Relaxed crystal structures

Sr2Mg12Ag7 (P-6), relaxed in r2SCAN+rVV10:
{"group": "P-6", "cell": {"a": 11.044, "c": 4.43}, "sites": [["Sr", "1a", 0, 0, 0], ["Sr", "1d", "1/3", "2/3", 0.5], ["Mg", "3j", 0.1158, 0.3836, 0], ["Mg", "3j", 0.3866, 0.1997, 0], ["Mg", "3k", 0.0394, 0.7505, 0.5], ["Mg", "3k", 0.5491, 0.125, 0.5], ["Ag", "1e", "2/3", "1/3", 0], ["Ag", "3j", 0.0569, 0.598, 0], ["Ag", "3k", 0.252, 0.0315, 0.5]]}

LaMg4Ag2 (P42/mnm), relaxed in r2SCAN+rVV10:
{"group": "P4_2/mnm", "cell": {"a": 8.255, "c": 4.667}, "sites": [["La", "2a", 0, 0, 0], ["Mg", "8i", 0.1592, 0.5892, 0], ["Ag", "4f", 0.2781, 0.2781, 0]]}

Mg4RhAg3 (P4/mmm), relaxed in r2SCAN+rVV10:
{"group": "P4/mmm", "cell": {"a": 3.205, "c": 13.174}, "sites": [["Mg", "2g", 0, 0, 0.1087], ["Mg", "2g", 0, 0, 0.37], ["Rh", "1c", 0.5, 0.5, 0], ["Ag", "1d", 0.5, 0.5, 0.5], ["Ag", "2h", 0.5, 0.5, 0.2388]]}

Mg3Ag2Hg (P4/mmm), relaxed in r2SCAN+rVV10:
{"group": "P4/mmm", "cell": {"a": 3.326, "c": 10.045}, "sites": [["Mg", "1a", 0, 0, 0], ["Mg", "2g", 0, 0, 0.3233], ["Ag", "2h", 0.5, 0.5, 0.1603], ["Hg", "1d", 0.5, 0.5, 0.5]]}

Mg3Ag2Hg (P-3m1), relaxed in r2SCAN+rVV10:
{"group": "P-3m1", "cell": {"a": 4.705, "c": 5.789}, "sites": [["Hg", "1a", 0, 0, 0], ["Mg", "1b", 0, 0, 0.5], ["Ag", "2d", "1/3", "2/3", 0.3498], ["Mg", "2d", "1/3", "2/3", 0.8348]]}

MgHg (Pm-3m), relaxed in r2SCAN+rVV10:
{"group": "Pm-3m", "cell": {"a": 3.431}, "sites": [["Mg", "1a", 0, 0, 0], ["Hg", "1b", 0.5, 0.5, 0.5]]}

LaMg3Ag2 (P6/mmm), relaxed in r2SCAN+rVV10:
{"group": "P6/mmm", "cell": {"a": 10.168, "c": 4.617}, "sites": [["La", "1a", 0, 0, 0], ["La", "2d", "1/3", "2/3", 0.5], ["Mg", "3f", 0.5, 0, 0], ["Mg", "6k", 0.3, 0, 0.5], ["Ag", "6l", 0.1872, 0.3744, 0]]}

LaMg3Ag2 (P6/mmm), relaxed in r2SCAN+rVV10:
{"group": "P6/mmm", "cell": {"a": 5.874, "c": 4.586}, "sites": [["La", "1a", 0, 0, 0], ["Ag", "2c", "1/3", "2/3", 0], ["Mg", "3g", 0.5, 0, 0.5]]}

Sr2Mg5Ag5 (Pmmm), relaxed in r2SCAN+rVV10:
{"group": "Pmmm", "cell": {"a": 4.594, "b": 5.976, "c": 10.12}, "sites": [["Sr", "1a", 0, 0, 0], ["Sr", "1g", 0, 0.5, 0.5], ["Mg", "1d", 0.5, 0, 0.5], ["Mg", "4v", 0.5, 0.2517, 0.2404], ["Ag", "1f", 0.5, 0.5, 0], ["Ag", "2q", 0, 0, 0.3312], ["Ag", "2r", 0, 0.5, 0.1656]]}

SrMg4Ag2 (P42/mnm), relaxed in r2SCAN+rVV10:
{"group": "P4_2/mnm", "cell": {"a": 8.48, "c": 4.58}, "sites": [["Sr", "2a", 0, 0, 0], ["Mg", "8i", 0.1571, 0.5902, 0], ["Ag", "4f", 0.2786, 0.2786, 0]]}

SrMg3Ag2 (P6/mmm), relaxed in r2SCAN+rVV10:
{"group": "P6/mmm", "cell": {"a": 10.38, "c": 4.599}, "sites": [["Sr", "1a", 0, 0, 0], ["Sr", "2d", "1/3", "2/3", 0.5], ["Mg", "3f", 0.5, 0, 0], ["Mg", "6k", 0.3001, 0, 0.5], ["Ag", "6l", 0.1848, 0.3696, 0]]}
